Relaxed structures from a DFT study of one Cu atom on free-standing pristine monolayer 1H-WSe2, at 2% biaxial tension

They can include metastable forms and reference structures, such as a clean host or a free molecule. Learned potentials proposed many of the starting structures, and made any amorphous part.

A slab (CuSe54W27, net moment 1 μB), relaxed in r2SCAN+rVV10:
82
Lattice="15.1432 8.743 0 -15.1432 8.743 0 0 0 17" pbc="T T F"
Se -1.677 0.975 6.323
Se 1.675 0.975 6.323
Se -6.733 3.889 6.268
Se -3.373 3.89 6.272
Se -0.001 3.879 6.323
Se 3.37 3.889 6.272
Se 6.731 3.889 6.268
Se -8.421 6.804 6.266
Se -5.053 6.8 6.268
Se -1.687 6.794 6.275
Se 1.685 6.794 6.275
Se 5.05 6.799 6.268
Se 8.418 6.804 6.266
Se -10.1 9.721 6.275
Se -6.732 9.715 6.261
Se -3.367 9.714 6.261
Se -0.001 9.707 6.266
Se 3.364 9.714 6.261
Se 6.73 9.715 6.261
Se 10.098 9.721 6.275
Se -5.048 12.629 6.261
Se -1.681 12.626 6.268
Se 1.679 12.626 6.268
Se 5.046 12.629 6.26
Se -3.359 15.543 6.275
Se -0.001 15.536 6.271
Se 3.357 15.543 6.275
W -3.392 1.973 7.928
W 3.39 1.973 7.928
W -5.051 4.859 7.917
W -1.722 4.864 7.928
W 1.72 4.864 7.928
W 5.049 4.859 7.917
W 8.417 4.859 7.906
W -10.099 7.773 7.915
W -6.736 7.775 7.906
W -3.37 7.778 7.908
W -0.001 7.769 7.916
W 3.368 7.778 7.908
W 6.733 7.775 7.906
W 10.096 7.773 7.915
W -8.407 10.686 7.908
W -5.049 10.686 7.903
W -1.685 10.68 7.906
W 1.682 10.68 7.906
W 5.047 10.686 7.903
W 8.405 10.686 7.908
W -3.37 13.594 7.908
W -0.001 13.598 7.917
W 3.368 13.594 7.908
W 6.724 13.602 7.906
W -1.67 16.477 7.928
W 1.668 16.477 7.927
W -0.001 1.943 7.961
Se -6.727 9.716 9.549
Se -3.37 9.718 9.549
Se 3.368 9.718 9.549
Se 6.724 9.716 9.549
Se -5.05 12.624 9.549
Se 5.048 12.624 9.549
Se -3.392 3.901 9.581
Se 3.39 3.901 9.581
Se -0.001 3.982 9.604
Se -8.413 6.799 9.55
Se -5.056 6.809 9.551
Se -1.696 6.818 9.558
Se 1.694 6.818 9.558
Se 5.054 6.809 9.551
Se 8.411 6.8 9.55
Se -13.378 9.666 9.603
Se -10.075 9.716 9.558
Se -0.001 9.716 9.551
Se 10.073 9.716 9.558
Se 13.376 9.666 9.603
Se -8.403 12.63 9.551
Se -1.688 12.618 9.551
Se 1.686 12.618 9.551
Se 8.4 12.63 9.55
Se -3.376 15.524 9.558
Se -0.001 15.513 9.581
Se 3.374 15.524 9.558
Cu -0.001 1.942 10.74

A slab (CuSe54W27, net moment 1 μB), relaxed in r2SCAN+rVV10:
82
Lattice="15.1432 8.743 0 -15.1432 8.743 0 0 0 17" pbc="T T F"
Se -6.73 3.886 6.087
Se -3.361 3.869 6.106
Se 0.01 3.885 6.088
Se 3.377 3.885 6.088
Se -11.78 6.8 6.092
Se -8.411 6.798 6.086
Se -5.043 6.788 6.092
Se -1.677 6.788 6.092
Se 1.691 6.797 6.087
Se 5.06 6.8 6.091
Se 8.43 6.803 6.106
Se -13.45 9.712 6.088
Se -10.087 9.712 6.086
Se -6.725 9.707 6.087
Se -3.359 9.704 6.088
Se 0.006 9.706 6.087
Se 3.368 9.712 6.087
Se 6.731 9.713 6.087
Se 10.105 9.709 6.116
Se 13.463 9.709 6.117
Se -8.4 12.629 6.092
Se -5.042 12.62 6.088
Se -1.675 12.619 6.088
Se 1.681 12.629 6.092
Se 5.047 12.629 6.087
Se -3.359 15.544 6.118
Se -0.006 15.546 6.107
W 0.024 1.949 7.725
W -5.047 4.849 7.739
W -1.673 4.848 7.739
W -8.413 4.858 7.73
W 1.693 4.857 7.73
W 5.058 4.855 7.732
W -13.458 7.773 7.74
W -10.091 7.77 7.731
W -6.727 7.766 7.731
W -3.36 7.763 7.733
W 0.007 7.765 7.731
W 3.372 7.769 7.731
W 6.738 7.773 7.739
W -11.766 10.684 7.73
W -8.405 10.682 7.731
W -5.043 10.676 7.731
W -1.675 10.675 7.731
W 1.685 10.681 7.731
W 5.047 10.685 7.73
W 8.401 10.692 7.724
W -6.718 13.596 7.739
W -3.359 13.576 7.725
W 0 13.596 7.74
W 3.366 13.599 7.733
W 10.102 7.769 7.765
W 11.783 10.681 7.765
W -1.678 16.512 7.766
Se -1.668 0.973 9.422
Se -3.361 3.891 9.392
Se 0.017 3.887 9.379
Se 3.376 3.885 9.373
Se -11.772 6.799 9.376
Se -8.411 6.799 9.374
Se -5.045 6.795 9.376
Se -1.675 6.795 9.376
Se 1.691 6.798 9.374
Se 5.053 6.798 9.376
Se 8.41 6.792 9.392
Se -13.445 9.718 9.379
Se -10.086 9.712 9.375
Se -6.726 9.707 9.374
Se -3.36 9.704 9.373
Se 0.007 9.706 9.375
Se 3.368 9.711 9.374
Se 6.726 9.718 9.377
Se 10.094 9.715 9.423
Se -8.405 12.623 9.376
Se -5.041 12.613 9.378
Se -1.678 12.612 9.379
Se 1.687 12.623 9.376
Se 5.048 12.628 9.373
Se 8.406 12.629 9.378
Se -3.36 15.53 9.422
Se 0.014 15.535 9.393
Cu 11.79 8.736 10.914

A slab (CuSe54W27, net moment 1 μB), relaxed in r2SCAN+rVV10:
82
Lattice="15.1432 8.743 0 -15.1432 8.743 0 0 0 17" pbc="T T F"
Se -3.372 3.864 6.087
Se 0.003 3.86 6.117
Se 3.361 3.86 6.119
Se -8.421 6.78 6.092
Se -5.055 6.78 6.087
Se -1.688 6.781 6.087
Se 1.682 6.763 6.107
Se 5.05 6.779 6.09
Se 8.417 6.779 6.09
Se -13.461 9.695 6.118
Se -10.108 9.698 6.108
Se -6.739 9.695 6.093
Se -3.369 9.693 6.086
Se -0.001 9.683 6.092
Se 3.364 9.682 6.093
Se 6.732 9.692 6.088
Se 10.101 9.694 6.092
Se 13.471 9.697 6.107
Se -8.409 12.607 6.09
Se -5.046 12.607 6.088
Se -1.683 12.602 6.087
Se 1.682 12.598 6.089
Se 5.047 12.601 6.087
Se 8.408 12.606 6.086
Se -3.359 15.523 6.093
Se -0.002 15.514 6.089
Se 3.366 15.514 6.089
W -5.055 4.836 7.729
W -1.702 4.844 7.724
W 5.065 4.843 7.728
W -10.102 7.746 7.74
W -0.005 7.744 7.74
W 3.368 7.743 7.741
W 10.098 7.75 7.734
W -6.735 7.75 7.732
W -3.372 7.753 7.73
W 6.734 7.752 7.732
W -8.416 10.668 7.741
W -5.05 10.664 7.731
W -1.685 10.66 7.731
W 1.681 10.658 7.733
W 5.048 10.66 7.732
W 8.413 10.664 7.731
W 11.779 10.668 7.739
W -6.725 13.578 7.732
W -3.364 13.576 7.732
W -0.002 13.57 7.732
W 3.366 13.57 7.732
W 6.727 13.576 7.731
W -1.678 16.49 7.741
W 1.682 16.47 7.727
W 0 1.92 7.766
W 1.681 4.832 7.766
W -11.78 10.663 7.767
Se -3.377 3.87 9.377
Se -0.013 3.868 9.422
Se 3.372 3.867 9.424
Se -8.415 6.774 9.377
Se -5.054 6.779 9.373
Se -1.696 6.781 9.377
Se 1.68 6.786 9.394
Se 5.058 6.782 9.381
Se 8.417 6.779 9.375
Se -13.462 9.681 9.424
Se -10.088 9.686 9.394
Se -6.73 9.692 9.377
Se -3.369 9.693 9.374
Se -0.004 9.69 9.377
Se 3.366 9.69 9.377
Se 6.732 9.694 9.376
Se 10.094 9.693 9.377
Se 13.451 9.687 9.393
Se -8.403 12.612 9.38
Se -5.045 12.605 9.376
Se -1.684 12.601 9.375
Se 1.682 12.599 9.375
Se 5.048 12.601 9.375
Se 8.409 12.606 9.374
Se -3.365 15.518 9.377
Se 0 15.507 9.38
Se 3.364 15.506 9.379
Cu 1.68 2.89 10.914

A slab (CuSe54W27, net moment 1 μB), relaxed in r2SCAN+rVV10:
82
Lattice="15.1432 8.743 0 -15.1432 8.743 0 0 0 17" pbc="T T F"
Se -1.899 1.098 6.734
Se -13.235 9.821 6.74
Se 0.022 15.294 6.739
Se 0.002 4.051 6.827
Se -11.646 6.723 6.843
Se -3.51 15.457 6.824
Se -3.397 3.939 6.935
Se 3.392 3.95 6.934
Se -10.033 9.714 6.939
Se 10.032 9.714 6.935
Se -1.725 12.573 6.934
Se 1.713 12.574 6.939
Se -6.73 3.885 6.969
Se 6.724 3.884 6.963
Se -8.373 6.786 6.962
Se -5.05 6.81 6.97
Se -1.695 6.843 6.96
Se 5.046 6.816 6.968
Se 8.367 6.787 6.959
Se 1.694 6.853 6.954
Se -6.724 9.703 6.969
Se -3.38 9.706 6.968
Se -0.002 9.719 6.964
Se 3.377 9.714 6.969
Se 6.72 9.71 6.97
Se -5.089 12.591 6.954
Se 5.079 12.6 6.962
Cu 15.128 8.749 7.245
W 0.042 2.168 8.445
W -13.29 7.677 8.442
W -1.862 16.366 8.443
W -3.422 1.974 8.546
W 3.417 1.981 8.546
W -0.008 13.536 8.545
W -8.402 4.851 8.611
W -5.051 4.869 8.609
W -1.671 4.877 8.566
W 1.666 4.896 8.566
W 5.05 4.874 8.604
W -10.083 7.748 8.572
W 10.083 7.75 8.565
W -6.721 7.771 8.619
W -3.376 7.78 8.616
W 0.002 7.789 8.605
W 3.371 7.786 8.616
W 6.717 7.775 8.616
W -8.399 10.684 8.606
W -5.057 10.672 8.616
W -1.697 10.675 8.604
W 1.691 10.674 8.607
W 5.052 10.677 8.619
W 8.4 10.681 8.609
W -6.746 13.589 8.604
W -3.407 13.595 8.564
W 3.39 13.6 8.572
Se -1.632 0.941 10.008
Se -13.477 9.7 10.047
Se 0.003 15.567 10.043
Se -3.35 3.875 10.219
Se 0.002 3.925 10.227
Se 3.349 3.891 10.214
Se -11.757 6.787 10.223
Se -8.415 6.8 10.245
Se -1.682 6.799 10.238
Se 1.681 6.808 10.242
Se 8.413 6.799 10.237
Se -10.108 9.711 10.216
Se 10.111 9.704 10.219
Se -5.055 12.625 10.241
Se -1.696 12.639 10.214
Se 1.678 12.641 10.217
Se 5.046 12.63 10.245
Se -3.4 15.521 10.226
Se -6.724 3.881 10.257
Se 6.721 3.884 10.252
Se -5.045 6.798 10.266
Se 5.044 6.801 10.262
Se -6.736 9.711 10.265
Se -3.369 9.716 10.262
Se -0.004 9.722 10.252
Se 3.365 9.72 10.265
Se 6.732 9.712 10.266

A slab (CuSe54W27, net moment 1 μB), relaxed in r2SCAN+rVV10:
82
Lattice="15.1432 8.743 0 -15.1432 8.743 0 0 0 17" pbc="T T F"
Se 3.35 4.141 6.649
Se 1.659 1.213 6.71
Se -8.245 6.675 6.663
Se 3.537 15.415 6.733
Se -3.351 3.846 6.788
Se 6.69 3.872 6.754
Se -0.028 3.994 6.753
Se -5.019 6.757 6.769
Se -1.705 6.822 6.774
Se 8.402 6.775 6.777
Se 1.645 6.9 6.769
Se 5.052 6.868 6.764
Se -10.226 9.663 6.783
Se -6.781 9.682 6.76
Se -3.422 9.69 6.777
Se -0.048 9.74 6.804
Se 3.349 9.743 6.795
Se 6.756 9.698 6.772
Se 10.128 9.668 6.797
Se -5.094 12.596 6.796
Se -1.759 12.581 6.819
Se 5.084 12.559 6.765
Se 8.457 12.555 6.778
Se -3.387 15.489 6.834
Se 13.485 9.641 6.86
Se 1.618 12.609 6.867
Se 0.005 15.516 7.047
W -12.165 8.571 8.338
W -0.037 2.101 8.419
W 3.285 2.378 8.37
W -5.028 4.819 8.422
W 8.354 4.83 8.417
W -1.699 4.891 8.425
W 5.028 4.922 8.395
W 1.673 4.968 8.405
W -9.813 7.528 8.365
W -6.714 7.718 8.404
W 10.063 7.727 8.445
W -3.386 7.756 8.423
W -0.044 7.805 8.431
W 3.356 7.808 8.42
W 6.737 7.776 8.418
W -5.115 10.637 8.421
W 8.44 10.632 8.43
W -8.479 10.661 8.379
W 5.084 10.658 8.431
W 6.779 13.542 8.413
W -1.775 10.643 8.451
W 1.653 10.664 8.464
W 11.792 10.659 8.452
W -3.433 13.54 8.474
W 3.437 13.459 8.452
W -0.156 13.445 8.565
W -1.792 16.439 8.556
Cu 1.509 15.341 8.881
Se -10.256 9.654 9.928
Se 1.682 1.172 10.034
Se 6.666 3.847 10.038
Se -6.818 9.679 10.042
Se -1.65 0.972 10.095
Se -3.356 3.873 10.077
Se -0.007 3.996 10.08
Se 3.354 4.107 10.127
Se -8.282 6.693 10.125
Se 11.646 6.728 10.142
Se -5.038 6.764 10.062
Se -1.711 6.816 10.078
Se 5.05 6.843 10.057
Se 8.37 6.761 10.074
Se 1.655 6.879 10.067
Se -3.452 9.667 10.084
Se -0.056 9.708 10.093
Se 3.375 9.712 10.08
Se 6.756 9.688 10.08
Se 10.108 9.677 10.088
Se 1.677 12.55 10.13
Se -5.145 12.57 10.076
Se 5.117 12.559 10.098
Se 8.451 12.569 10.065
Se 3.494 15.463 10.084
Se -1.837 12.498 10.165
Se -0.329 15.35 10.351

A slab (CuSe54W27, net moment 1 μB), relaxed in r2SCAN+rVV10:
82
Lattice="15.1432 8.743 0 -15.1432 8.743 0 0 0 17" pbc="T T F"
Se -8.198 6.659 6.648
Se 1.657 1.183 6.733
Se 3.341 4.093 6.663
Se 3.564 15.401 6.707
Se -3.348 3.857 6.795
Se 6.677 3.858 6.759
Se -0.042 3.951 6.765
Se -4.986 6.769 6.763
Se -1.683 6.829 6.772
Se 5.026 6.846 6.768
Se 8.364 6.763 6.777
Se 11.699 6.757 6.82
Se 1.642 6.875 6.778
Se -10.205 9.628 6.782
Se -6.762 9.686 6.753
Se -3.391 9.717 6.776
Se 3.339 9.746 6.787
Se 6.738 9.684 6.773
Se 10.095 9.66 6.804
Se -0.023 9.765 6.796
Se 5.128 12.55 6.752
Se 8.482 12.545 6.769
Se -5.099 12.605 6.796
Se -1.74 12.636 6.834
Se 13.411 9.667 6.868
Se 1.631 12.686 6.86
Se -0.021 15.56 7.048
W -12.12 8.492 8.336
W 3.296 2.308 8.364
W -5.02 4.83 8.419
W 8.337 4.823 8.421
W -1.688 4.902 8.431
W 1.657 4.928 8.412
W 5.01 4.897 8.403
W -9.758 7.484 8.368
W -6.683 7.721 8.394
W -3.357 7.774 8.418
W -0.032 7.821 8.429
W 3.342 7.808 8.421
W 6.707 7.761 8.422
W -8.467 10.64 8.378
W -5.101 10.648 8.416
W 8.42 10.63 8.43
W -1.737 10.679 8.445
W 5.069 10.654 8.424
W 3.485 13.489 8.418
W 6.823 13.536 8.404
W -0.086 2.075 8.452
W 10.013 7.712 8.451
W 1.667 10.711 8.451
W 11.745 10.671 8.465
W -3.451 13.572 8.474
W 13.249 7.714 8.566
W -0.12 13.543 8.556
Cu 0.58 16.951 8.883
Se -10.227 9.605 9.927
Se -11.605 6.699 10.033
Se -6.795 9.677 10.037
Se -8.487 12.57 10.041
Se 1.679 1.123 10.084
Se -3.362 3.895 10.08
Se -0.025 3.981 10.097
Se 3.338 4.052 10.124
Se -8.226 6.679 10.126
Se 8.329 6.748 10.084
Se -5.009 6.781 10.056
Se -1.693 6.835 10.08
Se 5.022 6.826 10.061
Se 1.651 6.862 10.064
Se -3.42 9.696 10.073
Se -0.026 9.743 10.087
Se 3.36 9.728 10.077
Se 6.73 9.681 10.077
Se 10.063 9.669 10.094
Se 13.39 9.749 10.131
Se -1.81 12.549 10.143
Se -5.147 12.573 10.076
Se 5.14 12.567 10.079
Se 8.467 12.565 10.067
Se 1.701 12.657 10.094
Se 11.588 6.731 10.165
Se -0.332 15.354 10.352

A slab (CuSe54W27, net moment 1 μB), relaxed in r2SCAN+rVV10:
82
Lattice="15.1432 8.743 0 -15.1432 8.743 0 0 0 17" pbc="T T F"
Se -1.665 0.961 6.118
Se -6.722 3.88 6.088
Se -3.355 3.881 6.088
Se 0.014 3.863 6.107
Se 3.384 3.88 6.089
Se -11.775 6.798 6.108
Se -8.405 6.795 6.092
Se -5.036 6.793 6.087
Se -1.668 6.783 6.092
Se 1.697 6.783 6.092
Se 5.065 6.793 6.087
Se 8.434 6.795 6.092
Se -13.45 9.703 6.118
Se -10.076 9.707 6.089
Se -6.713 9.707 6.087
Se -3.351 9.702 6.087
Se 0.014 9.699 6.088
Se 3.38 9.702 6.087
Se 6.741 9.707 6.087
Se 10.104 9.707 6.088
Se -8.393 12.623 6.088
Se -5.027 12.624 6.092
Se -1.669 12.614 6.089
Se 1.698 12.614 6.089
Se 5.055 12.624 6.092
Se -3.339 15.541 6.107
Se 0.014 15.538 6.118
W -3.37 1.945 7.726
W -1.672 4.844 7.74
W 1.701 4.844 7.74
W -8.403 4.851 7.733
W -5.039 4.853 7.731
W 5.068 4.853 7.731
W -10.083 7.768 7.74
W -6.717 7.765 7.731
W -3.353 7.761 7.731
W 0.015 7.758 7.733
W 3.381 7.76 7.731
W 6.745 7.765 7.731
W 10.112 7.768 7.74
W -11.745 10.687 7.726
W -8.392 10.679 7.731
W -5.031 10.677 7.731
W -1.669 10.67 7.731
W 1.698 10.67 7.731
W 5.06 10.677 7.731
W 8.421 10.679 7.731
W -6.712 13.593 7.733
W -3.345 13.59 7.74
W 0.014 13.57 7.726
W 3.374 13.59 7.74
W 0.014 1.933 7.766
W -13.447 7.763 7.767
W -1.667 16.506 7.767
Se -1.678 0.968 9.423
Se -6.721 3.88 9.374
Se -3.363 3.882 9.379
Se 0.014 3.887 9.394
Se 3.391 3.882 9.379
Se -11.755 6.786 9.394
Se -8.398 6.793 9.377
Se -5.036 6.794 9.375
Se -1.671 6.791 9.376
Se 1.699 6.791 9.376
Se 5.065 6.794 9.375
Se 8.426 6.793 9.376
Se -13.437 9.711 9.424
Se -10.071 9.713 9.379
Se -6.712 9.707 9.375
Se -3.352 9.702 9.375
Se 0.014 9.7 9.374
Se 3.38 9.702 9.374
Se 6.741 9.707 9.375
Se 10.099 9.713 9.379
Se -8.394 12.623 9.374
Se -5.032 12.618 9.377
Se -1.667 12.607 9.379
Se 1.696 12.607 9.379
Se 5.061 12.618 9.377
Se -3.36 15.529 9.393
Se 0.014 15.524 9.424
Cu -15.133 8.736 10.914

A slab (CuSe54W27, net moment 1 μB), relaxed in r2SCAN+rVV10:
82
Lattice="15.1432 8.743 0 -15.1432 8.743 0 0 0 17" pbc="T T F"
Se -6.714 3.876 6.743
Se -5.035 6.792 6.733
Se 5.055 6.795 6.736
Se -6.726 9.705 6.734
Se -3.358 9.71 6.736
Se 0.006 9.716 6.746
Se 3.375 9.714 6.734
Se 6.743 9.706 6.733
Se -8.412 12.621 6.746
Se -3.339 3.87 6.781
Se 0.011 3.919 6.774
Se 3.359 3.885 6.785
Se -11.748 6.782 6.776
Se -8.406 6.794 6.754
Se -1.672 6.793 6.762
Se 1.691 6.802 6.757
Se 8.425 6.793 6.762
Se -10.099 9.705 6.782
Se 10.122 9.699 6.781
Se -5.045 12.619 6.757
Se -1.686 12.633 6.785
Se 1.689 12.635 6.782
Se 5.056 12.625 6.754
Se -3.387 15.516 6.774
Se -1.622 0.935 6.994
Se -13.47 9.692 6.956
Se 0.014 15.559 6.955
W -8.392 4.844 8.388
W -5.04 4.864 8.391
W -1.661 4.872 8.435
W 1.676 4.89 8.434
W 5.06 4.868 8.394
W -10.073 7.743 8.427
W 10.094 7.745 8.434
W -6.711 7.766 8.38
W -3.366 7.774 8.383
W 0.012 7.783 8.394
W 3.382 7.78 8.382
W 6.727 7.77 8.382
W -8.389 10.678 8.392
W -5.047 10.667 8.382
W -1.687 10.669 8.395
W 1.701 10.668 8.392
W 5.062 10.671 8.38
W 8.41 10.675 8.39
W -6.735 13.583 8.394
W -3.398 13.589 8.434
W 3.401 13.594 8.427
W -3.413 1.97 8.454
W -11.716 10.717 8.453
W 0.003 13.53 8.453
W 0.05 2.163 8.557
W -1.847 16.359 8.557
W 1.859 16.41 8.559
Cu -0.004 0.003 9.76
Se -6.72 3.879 10.031
Se -8.363 6.781 10.037
Se -5.04 6.805 10.029
Se -1.685 6.839 10.04
Se 1.705 6.848 10.045
Se 5.056 6.81 10.031
Se 8.378 6.782 10.04
Se -6.714 9.698 10.029
Se -3.37 9.701 10.031
Se 0.008 9.713 10.035
Se 3.387 9.707 10.029
Se 6.73 9.704 10.029
Se -8.408 12.621 10.035
Se -5.079 12.585 10.045
Se 5.089 12.593 10.037
Se -3.387 3.934 10.065
Se 3.402 3.943 10.065
Se -10.023 9.708 10.06
Se 10.042 9.709 10.065
Se -1.715 12.567 10.064
Se 1.724 12.568 10.06
Se 0.012 4.046 10.175
Se -11.636 6.717 10.157
Se -3.498 15.452 10.174
Se -1.893 1.091 10.267
Se -13.223 9.815 10.26
Se 0.031 15.286 10.259

A slab (CuSe54W27, net moment 1 μB), relaxed in r2SCAN+rVV10:
82
Lattice="15.1432 8.743 0 -15.1432 8.743 0 0 0 17" pbc="T T F"
Se -1.688 0.995 6.088
Se 1.681 0.978 6.106
Se -6.739 3.91 6.091
Se -3.37 3.908 6.086
Se -0.002 3.898 6.091
Se 3.364 3.898 6.092
Se 6.732 3.908 6.086
Se -11.783 6.819 6.117
Se -8.409 6.822 6.087
Se -5.046 6.822 6.086
Se -1.684 6.816 6.086
Se 1.681 6.813 6.087
Se 5.046 6.817 6.086
Se 8.408 6.822 6.086
Se 11.771 6.822 6.087
Se -10.093 9.738 6.087
Se -6.726 9.738 6.087
Se -3.36 9.739 6.091
Se -0.003 9.729 6.087
Se 3.365 9.729 6.087
Se 6.722 9.738 6.091
Se 10.088 9.738 6.087
Se -5.043 12.653 6.091
Se -1.673 12.656 6.106
Se 1.681 12.653 6.116
Se 5.034 12.656 6.106
Se 0.002 15.561 6.117
W -3.372 1.968 7.73
W -0.006 1.959 7.739
W 3.368 1.958 7.739
W -8.417 4.883 7.739
W -5.05 4.88 7.73
W -1.686 4.875 7.73
W 1.681 4.873 7.732
W 5.048 4.876 7.73
W 8.412 4.88 7.73
W -10.078 7.802 7.724
W -6.726 7.794 7.73
W -3.364 7.791 7.73
W -0.003 7.785 7.729
W 3.365 7.785 7.729
W 6.726 7.791 7.73
W 10.087 7.794 7.73
W 13.441 7.802 7.725
W -8.41 10.711 7.73
W -5.045 10.708 7.732
W -1.678 10.705 7.739
W 1.681 10.684 7.724
W 5.04 10.705 7.738
W 8.407 10.708 7.732
W -3.365 13.626 7.739
W -13.462 7.791 7.765
W -0.001 13.621 7.765
W 3.362 13.621 7.765
Se -1.696 0.997 9.378
Se 1.681 1.002 9.393
Se -6.731 3.908 9.375
Se -3.37 3.908 9.374
Se -0.004 3.906 9.376
Se 3.366 3.906 9.375
Se 6.731 3.908 9.374
Se -11.771 6.825 9.422
Se -8.404 6.827 9.378
Se -5.046 6.822 9.373
Se -1.685 6.817 9.373
Se 1.681 6.815 9.373
Se 5.047 6.817 9.374
Se 8.408 6.821 9.374
Se 11.766 6.828 9.378
Se -10.086 9.74 9.378
Se -6.727 9.738 9.373
Se -3.365 9.733 9.375
Se 0 9.722 9.377
Se 3.362 9.722 9.377
Se 6.727 9.733 9.375
Se 10.089 9.737 9.373
Se -1.693 12.644 9.392
Se 1.681 12.638 9.421
Se 5.055 12.644 9.392
Se -5.05 12.651 9.375
Se -0.01 15.568 9.422
Cu 1.681 14.587 10.915

A slab (CuSe54W27, net moment 1 μB), relaxed in r2SCAN+rVV10:
82
Lattice="15.1432 8.743 0 -15.1432 8.743 0 0 0 17" pbc="T T F"
Se -0.327 15.353 6.65
Se 11.592 6.731 6.835
Se 1.682 1.123 6.916
Se -3.359 3.894 6.92
Se -0.022 3.98 6.902
Se 3.341 4.051 6.874
Se -8.224 6.678 6.873
Se 8.332 6.747 6.916
Se -5.007 6.779 6.943
Se -1.69 6.834 6.92
Se 5.025 6.825 6.938
Se 1.654 6.861 6.935
Se -3.417 9.695 6.926
Se -0.023 9.743 6.912
Se 3.362 9.727 6.922
Se 6.734 9.681 6.922
Se 10.066 9.668 6.907
Se 13.394 9.748 6.87
Se -1.807 12.549 6.857
Se -5.143 12.573 6.923
Se 5.143 12.566 6.92
Se 8.471 12.564 6.932
Se 1.703 12.655 6.905
Se -11.602 6.698 6.966
Se -6.793 9.676 6.962
Se -8.484 12.569 6.958
Se -10.224 9.604 7.071
Cu 0.584 16.951 8.119
W 13.253 7.713 8.435
W -0.116 13.541 8.444
W -0.083 2.074 8.548
W 10.016 7.711 8.549
W 1.67 10.71 8.548
W 11.748 10.669 8.536
W -3.448 13.571 8.526
W 3.299 2.308 8.635
W -5.017 4.829 8.58
W 8.34 4.822 8.579
W -1.685 4.901 8.568
W 1.66 4.928 8.587
W 5.013 4.896 8.596
W -9.756 7.483 8.63
W -6.68 7.72 8.605
W -3.354 7.774 8.581
W -0.03 7.82 8.57
W 3.345 7.807 8.578
W 6.711 7.76 8.577
W -8.465 10.64 8.62
W -5.098 10.647 8.583
W 8.423 10.629 8.569
W -1.734 10.678 8.554
W 5.072 10.653 8.575
W 3.488 13.488 8.58
W 6.826 13.535 8.594
W -12.117 8.492 8.662
Se -0.016 15.559 9.953
Se 13.415 9.666 10.133
Se 1.635 12.685 10.14
Se -3.345 3.856 10.204
Se 6.68 3.856 10.24
Se -0.039 3.951 10.235
Se -4.984 6.768 10.236
Se -1.681 6.829 10.227
Se 5.029 6.845 10.23
Se 8.367 6.762 10.223
Se 11.702 6.756 10.181
Se 1.645 6.874 10.221
Se -10.202 9.626 10.216
Se -6.76 9.685 10.246
Se -3.389 9.716 10.223
Se 3.342 9.745 10.212
Se 6.741 9.683 10.226
Se 10.098 9.659 10.196
Se -0.02 9.764 10.203
Se 5.131 12.549 10.247
Se 8.484 12.544 10.23
Se -5.096 12.604 10.203
Se -1.737 12.635 10.166
Se 1.661 1.184 10.267
Se 3.344 4.092 10.336
Se 3.566 15.4 10.29
Se -8.195 6.658 10.35
